Relaxed point defects in Ta2GaC (P63/mmc)

Each is one defect in a periodic cell, named by the atoms that it adds and removes. Nearby atoms may have rearranged, and its site needn't be the most stable one. Unless it was free, the lattice is the bulk crystal's, which may come from another functional.

One interstitial Si atom (C18Ga18SiTa36), relaxed in r2SCAN with the lattice free:
73
Lattice="4.7138 8.1646 0 4.7138 -8.1646 0 0 0 -13.3845" pbc="T T T"
C 4.715 2.72 -13.279
Ta 4.715 -4.539 -12.187
Ta 3.142 -1.814 -12.187
Ta 6.289 -1.814 -12.187
Ta 1.553 0.895 -12.211
Ta 7.877 0.895 -12.211
Ta 4.715 6.372 -12.211
Ta 4.715 0.887 -12.131
Ta 3.127 3.637 -12.131
Ta 6.304 3.637 -12.131
Ga 4.715 -6.382 -10.044
Ga 3.182 -3.608 -10.044
Ga 6.249 -3.608 -10.044
Ga 4.715 -0.952 -10.044
Ga 1.547 -0.893 -10.044
Ga 7.884 -0.893 -10.044
Ga 3.081 1.777 -10.044
Ga 6.35 1.777 -10.044
Ga 4.715 4.608 -10.044
Ta 4.715 0.887 -7.956
Ta 3.127 3.637 -7.956
Ta 6.304 3.637 -7.956
Ta 4.715 -4.539 -7.901
Ta 3.142 -1.814 -7.901
Ta 6.289 -1.814 -7.901
Ta 1.553 0.895 -7.877
Ta 7.877 0.895 -7.877
Ta 4.715 6.372 -7.877
C 4.715 2.72 -6.808
C 3.159 -5.448 -6.697
C 6.272 -5.448 -6.697
C 1.577 -2.708 -6.697
C 4.715 -2.723 -6.698
C 7.854 -2.708 -6.697
C 0.002 -0.001 -6.654
C 3.133 -0.012 -6.697
C 6.297 -0.012 -6.697
Ta 3.179 1.833 -5.575
Ta 6.252 1.833 -5.575
Ta 4.715 4.494 -5.575
Ta 3.141 -3.632 -5.503
Ta 6.29 -3.632 -5.503
Ta 4.715 -0.905 -5.503
Ta 4.715 -6.364 -5.387
Ta 1.562 -0.902 -5.387
Ta 7.868 -0.902 -5.387
Ga 4.715 -4.416 -3.351
Ga 3.249 -1.876 -3.351
Ga 6.182 -1.876 -3.351
Si 0.002 -0.001 -3.351
Ga 4.715 0.907 -3.351
Ga 2.008 1.157 -3.351
Ga 7.423 1.157 -3.351
Ga 3.145 3.627 -3.351
Ga 6.286 3.627 -3.351
Ga 4.715 5.847 -3.351
Ta 4.715 -6.364 -1.316
Ta 1.562 -0.902 -1.316
Ta 7.868 -0.902 -1.316
Ta 3.141 -3.632 -1.2
Ta 6.29 -3.632 -1.2
Ta 4.715 -0.905 -1.2
Ta 3.179 1.833 -1.128
Ta 6.252 1.833 -1.128
Ta 4.715 4.494 -1.128
C 3.159 -5.448 -0.006
C 6.272 -5.448 -0.006
C 1.577 -2.708 -0.006
C 4.715 -2.723 -0.005
C 7.854 -2.708 -0.006
C 0.002 -0.001 -0.048
C 3.133 -0.012 -0.006
C 6.297 -0.012 -0.006
